Relaxed point defects in SnGe4O9 (C2)

Each is one defect in a periodic cell, named by the atoms that it adds and removes. Nearby atoms may have rearranged, and its site needn't be the most stable one. Unless it was free, the lattice is the bulk crystal's, which may come from another functional.

Sn in place of one O atom (Ge20O44Sn6, charge -2), loosely relaxed in r2SCAN:
70
Lattice="0.254 -5.7523 -8.4345 0.254 5.7523 -8.4345 9.3578 0 -4.1571" pbc="T T T"
O 8.872 -2.001 -17.408
O 5.419 0.989 -17.424
Sn 7.72 -0.237 -16.689
O 2.972 0.95 -16.275
O 6.694 -2.128 -16.104
Ge 8.904 3.491 -15.36
O 5.098 2.224 -15.187
O 9.096 -0.869 -14.764
O 4.678 -0.884 -14.698
Ge 3.173 0.139 -14.738
O 1.656 -0.779 -14.645
O 8.684 2.2 -14.217
Ge 8.616 -2.377 -13.976
Ge 1.287 -2.268 -13.636
O 3.494 1.007 -13.242
O 7.124 -2.019 -13.091
Sn 5.858 -0.152 -12.794
Ge 2.201 2.243 -12.684
O 5.833 2.984 -12.601
Sn 9.465 5.59 -12.588
Ge 6.092 -3.574 -12.512
O 4.843 -2.1 -12.122
O 1.011 0.945 -12.121
O 8.298 0.903 -12.1
O 1.876 -1.773 -11.937
O 8.534 3.726 -11.914
Ge 6.912 3.439 -11.295
Ge 3.427 -2.184 -11.069
O 3.135 2.265 -11.077
O 6.898 -3.553 -10.849
Ge 1.416 -0.084 -10.758
Ge 4.872 -5.606 -10.498
Ge 8.468 0.19 -10.524
O 6.407 4.969 -10.516
O 6.978 -0.761 -10.414
O 3.207 -0.551 -10.381
O 6.718 2.165 -10.116
O 3.053 -3.532 -10.043
Ge 2.899 3.577 -9.959
Ge 6.668 -2.328 -9.642
O 1.444 0.74 -9.191
O 1.302 3.766 -9.244
O 4.987 -2.041 -9.115
O 8.893 1.094 -9.081
O 4.294 3.829 -8.934
O 0.418 -2.857 -8.591
Ge 0.324 2.083 -8.5
Ge 3.928 -3.53 -8.369
Sn 4.095 -0.101 -8.362
Ge 7.526 2.244 -8.444
O 7.592 -2.758 -8.246
O 6.471 0.781 -7.988
O 2.889 -1.994 -7.745
Ge 4.634 3.252 -7.194
Ge 1.246 -2.342 -7.129
Sn 2.369 1.735 -6.665
O 8.287 2.032 -6.683
O 0.552 -0.893 -6.362
O 5.263 -0.769 -6.302
O 8.151 -0.7 -6.235
Ge 6.652 0.462 -6.239
O 1.094 -3.579 -5.91
O 5.397 1.966 -5.881
Ge 4.653 -2.257 -5.561
O 2.999 -1.948 -4.943
O 7.048 0.8 -4.515
Sn 1.905 -0.098 -4.239
O 0.858 -2.023 -3.604
O 4.49 1.024 -3.588
O 3.014 -0.622 -2.366

Sn in place of one O atom (Ge20O44Sn6, charge -4), loosely relaxed in r2SCAN:
70
Lattice="0.254 -5.7523 -8.4345 0.254 5.7523 -8.4345 9.3578 0 -4.1571" pbc="T T T"
Sn 8.888 1.176 -18.827
O 8.89 -1.989 -17.466
O 5.426 0.811 -17.338
O 6.65 -1.914 -16.439
Sn 7.483 0.254 -16.302
O 3.002 1.043 -16.226
Ge 5.13 -2.237 -15.628
Ge 8.961 3.544 -15.262
O 5.186 2.136 -15.162
O 4.747 -0.734 -14.784
Ge 3.258 0.245 -14.67
O 9.195 -1.063 -14.532
O 1.821 -0.784 -14.526
O 8.742 2.216 -14.155
Ge 8.693 -2.687 -13.753
O 6.955 -2.107 -13.231
O 3.558 1.046 -13.151
O 6.029 3.043 -12.856
Ge 5.69 -3.538 -12.82
Sn 6.148 -0.173 -12.605
O 2.002 -2.891 -12.483
Ge 2.286 2.26 -12.549
O 4.657 -1.994 -12.247
O 8.452 0.943 -12.039
O 1.034 0.967 -11.964
O 8.598 3.737 -11.861
Ge 6.909 3.533 -11.432
Ge 3.196 -2.344 -11.312
O 6.07 -3.802 -11.028
O 3.227 2.264 -10.979
Ge 4.959 -5.308 -10.671
O 6.304 5.025 -10.733
O 7.183 -0.814 -10.553
O 2.718 -0.841 -10.541
Ge 8.715 0.16 -10.5
O 3.431 5.095 -10.526
Ge 1.19 0.1 -10.434
O 6.608 2.268 -10.246
O 3.237 -3.597 -10.065
Ge 7.023 -2.514 -9.76
Ge 2.906 3.537 -9.833
O 5.24 -2.1 -9.183
O 1.298 3.785 -9.152
O 1.513 0.999 -8.972
O 8.784 1.087 -9.029
Sn 0.647 -5.069 -8.849
Ge 7.468 2.35 -8.632
Sn 4.33 -0.137 -8.465
Ge 4.143 -3.453 -8.387
Ge 0.305 2.323 -8.386
O 3.81 2.979 -8.446
O 6.293 0.881 -8.126
O 7.406 -2.494 -7.952
O 3.173 -2.011 -7.567
Ge 1.311 -2.268 -7.267
O 7.894 2.079 -6.827
O 1.209 2.235 -6.744
O 5.294 -0.716 -6.481
Ge 6.838 0.457 -6.473
O 8.297 -0.573 -6.26
O 0.869 -0.773 -6.218
O 4.746 2.18 -6.082
O 1.188 -3.507 -5.78
Ge 4.662 -2.203 -5.695
Ge 0.885 3.43 -5.506
O 3.121 -1.93 -4.811
O 6.687 0.925 -4.782
Sn 2.033 -0.068 -4.125
O 4.119 0.878 -3.913
O 0.934 -2.044 -3.477

Sn in place of one O atom (Ge20O44Sn6, charge +3, atomic moments summing to 0.8 μB), loosely relaxed in r2SCAN:
70
Lattice="0.254 -5.7523 -8.4345 0.254 5.7523 -8.4345 9.3578 0 -4.1571" pbc="T T T"
Sn 8.875 1.309 -18.443
O 5.453 1.015 -17.454
O 9.043 -1.982 -17.264
Sn 7.745 -0.374 -16.498
O 2.907 0.961 -16.383
O 6.815 -2.133 -16.111
O 5.013 2.161 -15.244
O 8.961 -3.468 -14.93
O 4.66 -0.884 -14.836
O 1.686 -0.782 -14.803
O 9.138 -0.652 -14.762
Ge 3.238 0.186 -14.845
O 8.901 2.166 -14.454
Ge 4.92 3.343 -13.963
Ge 8.865 -2.168 -13.74
O 3.374 1.078 -13.346
O 7.138 -1.986 -13.224
O 2.473 -2.75 -12.829
Ge 2.222 2.388 -12.778
Ge 9.538 2.251 -12.683
Sn 9.535 5.556 -12.694
Ge 6.006 -3.479 -12.602
Sn 6.11 -0.069 -12.611
O 5.777 2.83 -12.493
O 0.908 1.097 -12.366
O 8.265 0.995 -12.195
O 8.441 3.763 -12.097
O 5.003 -2.025 -11.82
Ge 3.274 -2.262 -11.334
Ge 6.915 3.352 -11.258
O 2.773 2.087 -10.989
O 7.036 -3.372 -10.936
O 2.689 -0.693 -10.663
Ge 1.289 0.484 -10.695
O 3.442 4.863 -10.569
Ge 4.909 -5.635 -10.498
O 7.086 -0.558 -10.513
Ge 8.565 0.587 -10.47
O 6.372 4.798 -10.371
O 3.024 -3.488 -10.116
O 7.209 2.088 -10.04
Ge 6.551 -2.075 -9.792
Ge 2.906 3.383 -9.776
O 4.979 -1.954 -9.031
O 1.458 0.975 -8.992
O 1.314 3.749 -9.044
O 9.011 0.899 -8.754
O 7.749 -2.741 -8.596
Ge 3.89 -3.502 -8.469
Sn 3.78 -0.108 -8.467
O 3.976 2.81 -8.498
Ge 7.847 2.201 -8.147
O 2.751 -1.959 -7.856
O 6.507 1.013 -7.75
Ge 1.008 -2.021 -7.476
Ge 8.67 -2.235 -7.139
Ge 4.887 3.304 -7.078
O 0.773 2.154 -6.706
O 0.641 -0.599 -6.454
O 5.188 -0.861 -6.231
O 8.137 -0.791 -6.243
Ge 6.589 0.208 -6.203
O 0.901 -3.28 -6.139
O 4.895 2.107 -5.814
Ge 0.975 3.468 -5.532
O 3.032 -1.996 -4.941
O 6.979 0.95 -4.653
Sn 1.923 -0.002 -4.456
O 0.904 -1.889 -3.685
O 4.557 1.013 -3.55

Sn in place of one O atom (Ge20O44Sn6, charge -1, atomic moments summing to 0.7 μB), loosely relaxed in r2SCAN:
70
Lattice="0.254 -5.7523 -8.4345 0.254 5.7523 -8.4345 9.3578 0 -4.1571" pbc="T T T"
O 8.865 -1.997 -17.384
O 5.402 0.954 -17.43
Sn 7.696 -0.226 -16.676
O 2.956 0.942 -16.274
O 6.687 -2.134 -16.1
Ge 8.901 3.533 -15.427
O 5.12 2.199 -15.212
O 4.671 -0.892 -14.696
O 9.098 -0.847 -14.71
Ge 3.163 0.129 -14.739
O 1.64 -0.78 -14.637
O 8.628 2.242 -14.289
Ge 8.609 -2.373 -13.962
Ge 1.285 -2.236 -13.567
O 3.499 0.997 -13.247
O 7.096 -2.033 -13.104
Sn 5.848 -0.154 -12.79
Ge 9.594 2.134 -12.743
Ge 2.213 2.234 -12.685
O 5.872 2.934 -12.615
Sn 9.457 5.613 -12.569
Ge 6.065 -3.576 -12.523
O 4.82 -2.089 -12.112
O 8.325 0.939 -12.091
O 1.006 0.968 -12.105
O 1.872 -1.724 -11.89
O 8.561 3.674 -11.913
Ge 6.918 3.408 -11.289
O 3.152 2.253 -11.09
Ge 3.425 -2.153 -11.029
O 6.853 -3.566 -10.858
Ge 1.403 -0.047 -10.729
Ge 4.872 -5.612 -10.52
O 7.008 -0.746 -10.463
Ge 8.504 0.205 -10.517
O 6.396 4.94 -10.532
O 3.174 -0.536 -10.309
O 6.74 2.142 -10.106
O 3.057 -3.536 -10.047
Ge 2.89 3.542 -9.956
Ge 6.662 -2.3 -9.689
O 1.431 0.854 -9.194
O 1.309 3.717 -9.179
O 4.988 -2.022 -9.125
O 8.907 1.072 -9.047
O 4.27 3.741 -8.904
O 0.395 -2.886 -8.571
Ge 3.925 -3.552 -8.377
Ge 7.534 2.235 -8.432
O 7.633 -2.727 -8.326
Sn 4.105 -0.13 -8.305
O 6.457 0.774 -7.988
O 2.894 -2.015 -7.739
Ge 4.65 3.248 -7.159
Ge 1.246 -2.353 -7.131
Sn 2.338 1.859 -6.722
O 8.278 2.036 -6.672
O 0.598 -0.87 -6.382
O 5.28 -0.791 -6.298
O 8.172 -0.682 -6.241
Ge 6.665 0.449 -6.243
O 1.089 -3.57 -5.893
O 5.36 1.953 -5.894
Ge 4.694 -2.3 -5.571
O 3.042 -1.973 -4.947
O 7.033 0.801 -4.521
Sn 2.016 -0.144 -4.307
O 0.902 -1.974 -3.587
O 4.47 0.998 -3.616
O 3.001 -0.642 -2.354

Sn in place of one O atom (Ge20O44Sn6, charge -3, atomic moments summing to 0.6 μB), loosely relaxed in r2SCAN:
70
Lattice="0.254 -5.7523 -8.4345 0.254 5.7523 -8.4345 9.3578 0 -4.1571" pbc="T T T"
O 8.858 -1.975 -17.456
O 5.437 0.851 -17.359
Sn 7.818 -0.11 -16.636
O 6.665 -1.97 -16.343
O 3.015 0.976 -16.29
Ge 5.117 -2.203 -15.524
Ge 8.935 3.484 -15.341
O 5.071 2.074 -15.113
O 9.005 -0.847 -14.714
O 4.694 -0.692 -14.713
Ge 3.21 0.365 -14.638
O 1.779 -0.699 -14.495
O 1.681 2.15 -14.263
O 8.803 2.228 -14.148
Ge 8.623 -2.549 -13.802
O 6.807 -2.06 -13.352
O 3.591 0.984 -13.037
O 6.074 3.066 -12.865
Ge 5.663 -3.514 -12.806
Sn 5.92 -0.174 -12.601
O 1.945 -2.855 -12.482
Ge 2.341 2.276 -12.518
O 4.599 -1.975 -12.162
O 1.036 1.031 -11.992
O 8.474 0.959 -12.019
O 8.606 3.738 -11.812
Ge 6.913 3.508 -11.403
Ge 3.103 -2.319 -11.274
O 6.16 -3.759 -11.029
O 3.22 2.286 -10.921
Sn 8.769 -4.456 -10.671
O 6.353 5.026 -10.678
Ge 4.981 -5.326 -10.644
O 7.21 -0.901 -10.543
Ge 8.702 0.113 -10.514
O 3.456 5.102 -10.506
O 2.556 -0.864 -10.448
Ge 1.106 0.208 -10.435
O 6.597 2.263 -10.202
O 3.159 -3.576 -10.041
Ge 7 -2.572 -9.758
Ge 2.954 3.562 -9.771
O 5.212 -2.116 -9.174
Sn 0.865 -5.304 -9.078
O 8.819 1.092 -9.073
O 1.337 3.916 -9.115
O 1.527 1.076 -8.972
Ge 7.472 2.269 -8.586
Sn 4.309 -0.176 -8.495
Ge 4.128 -3.48 -8.401
O 3.827 3.019 -8.377
Ge 0.296 2.341 -8.344
O 6.327 0.843 -8.078
O 7.339 -2.58 -7.957
O 3.184 -1.987 -7.559
Ge 1.336 -2.3 -7.286
O 8.001 2.057 -6.812
O 1.255 2.309 -6.75
O 5.296 -0.736 -6.462
Ge 6.821 0.389 -6.42
O 8.286 -0.643 -6.262
O 0.875 -0.808 -6.211
O 4.654 2.172 -6.037
Ge 4.664 -2.219 -5.687
Ge 0.888 3.489 -5.521
O 3.153 -1.929 -4.76
O 6.707 0.973 -4.772
Sn 2.01 -0.076 -4.177
O 4.149 0.909 -3.848
O 0.908 -2.04 -3.549

Sn in place of one Ge atom (Ge19O45Sn6, charge -2), loosely relaxed in r2SCAN:
70
Lattice="0.254 -5.7523 -8.4345 0.254 5.7523 -8.4345 9.3578 0 -4.1571" pbc="T T T"
O 8.833 -1.991 -17.518
O 5.551 0.987 -17.284
Sn 7.736 -0.039 -16.943
O 6.627 -1.884 -16.339
O 3.074 0.869 -16.307
Ge 5.131 -2.211 -15.438
Ge 8.92 3.466 -15.436
O 5.081 2.213 -15.079
O 9.073 -0.897 -14.77
O 1.701 -0.786 -14.608
O 4.618 -0.74 -14.601
Ge 3.045 0.4 -14.598
O 1.871 1.884 -14.222
O 8.649 2.248 -14.225
Ge 8.666 -2.483 -14.035
O 7.147 -2.069 -13.172
O 3.653 0.864 -12.957
Sn 5.778 -0.01 -12.723
O 6.018 3.09 -12.735
Ge 6.018 -3.488 -12.594
O 2.102 -2.84 -12.568
Ge 9.579 2.272 -12.602
Ge 2.392 2.218 -12.468
O 4.838 -2.005 -12.031
O 1.078 1.004 -11.971
O 8.366 1.022 -12.008
O 8.539 3.803 -11.912
Ge 3.249 -2.405 -11.309
Ge 6.877 3.601 -11.314
O 6.734 -3.564 -10.873
O 3.244 2.241 -10.841
Ge 4.851 -5.322 -10.477
O 2.696 -0.926 -10.49
Ge 1.205 0.087 -10.502
Ge 8.746 0.229 -10.492
O 6.404 5.137 -10.536
O 7.228 -0.748 -10.437
O 3.51 5.003 -10.392
O 6.52 2.322 -10.183
O 3.424 -3.714 -10.132
Ge 6.688 -2.253 -9.706
Ge 2.959 3.492 -9.663
O 0.758 -3.254 -9.311
O 1.26 3.76 -9.185
O 5.081 -1.976 -9.002
O 1.424 0.957 -9.002
O 8.788 1.182 -9.024
Ge 7.386 2.287 -8.585
O 7.72 -2.797 -8.393
Ge 3.986 -3.498 -8.303
Sn 3.923 -0.175 -8.304
O 3.702 2.979 -8.167
O 6.24 0.873 -8.081
O 2.905 -2.078 -7.741
Sn 0.876 -2.511 -7.205
O 7.921 2.07 -6.82
O 1.128 2.256 -6.804
O 8.164 -0.678 -6.367
Ge 6.69 0.472 -6.401
O 5.195 -0.663 -6.339
O 0.97 -0.566 -6.101
O 5.058 2.169 -5.914
Ge 4.662 -2.171 -5.565
Ge 0.875 3.419 -5.529
O 3.114 -1.949 -4.721
O 6.956 0.898 -4.684
Sn 9.281 -0.062 -4.257
Sn 1.889 -0.125 -4.2
O 4.47 1.001 -3.705
O 0.936 -2.061 -3.555

Sn in place of one Ge atom (Ge19O45Sn6, charge -1, atomic moments summing to 0.7 μB), loosely relaxed in r2SCAN:
70
Lattice="0.254 -5.7523 -8.4345 0.254 5.7523 -8.4345 9.3578 0 -4.1571" pbc="T T T"
O 8.858 -2.004 -17.519
O 5.539 0.962 -17.295
Sn 7.767 -0.035 -16.96
O 6.685 -1.898 -16.284
O 3.046 0.953 -16.282
Ge 5.145 -2.205 -15.445
Ge 8.926 3.455 -15.444
O 5.141 2.208 -15.092
O 9.044 -0.85 -14.813
O 1.708 -0.819 -14.656
O 4.616 -0.729 -14.625
Ge 3.045 0.369 -14.614
O 1.772 1.863 -14.204
O 8.653 2.24 -14.232
Ge 8.595 -2.4 -14.057
O 7.109 -2.033 -13.161
O 3.623 0.876 -12.987
Sn 5.772 0.012 -12.718
O 5.97 3.066 -12.702
Sn 9.501 5.62 -12.676
Ge 5.991 -3.482 -12.595
O 2.099 -2.855 -12.557
Ge 9.579 2.25 -12.609
Ge 2.38 2.214 -12.466
O 4.831 -2.001 -12.032
O 1.071 1.017 -11.958
O 8.337 1.021 -12.03
O 8.522 3.801 -11.922
Ge 3.25 -2.402 -11.307
Ge 6.862 3.574 -11.303
O 6.744 -3.571 -10.89
O 3.254 2.249 -10.854
Ge 4.833 -5.343 -10.486
O 2.69 -0.926 -10.49
O 7.192 -0.76 -10.473
Ge 1.207 0.088 -10.499
Ge 8.678 0.244 -10.502
O 6.367 5.103 -10.533
O 3.44 5.03 -10.436
O 6.562 2.297 -10.153
O 3.398 -3.696 -10.111
Ge 6.695 -2.268 -9.719
Ge 2.95 3.501 -9.683
O 1.258 3.744 -9.162
O 0.686 -3.004 -9.134
O 5.101 -1.982 -8.999
O 1.424 0.935 -8.987
O 8.805 1.137 -9.008
Ge 7.436 2.291 -8.551
O 7.765 -2.791 -8.431
Ge 4.035 -3.492 -8.306
Sn 4.005 -0.127 -8.335
O 3.745 3.005 -8.21
O 6.279 0.891 -8.04
O 2.979 -2.046 -7.7
Sn 1.053 -2.511 -7.179
O 8.041 2.063 -6.794
O 1.103 2.21 -6.795
Ge 6.7 0.445 -6.372
O 5.195 -0.662 -6.334
O 8.158 -0.706 -6.338
O 0.844 -0.685 -6.179
O 5.046 2.178 -5.914
Ge 4.674 -2.185 -5.578
Ge 0.894 3.396 -5.531
O 3.09 -1.978 -4.782
O 6.948 0.917 -4.676
Sn 1.922 -0.155 -4.24
O 4.445 1.008 -3.702
O 0.953 -2.044 -3.536
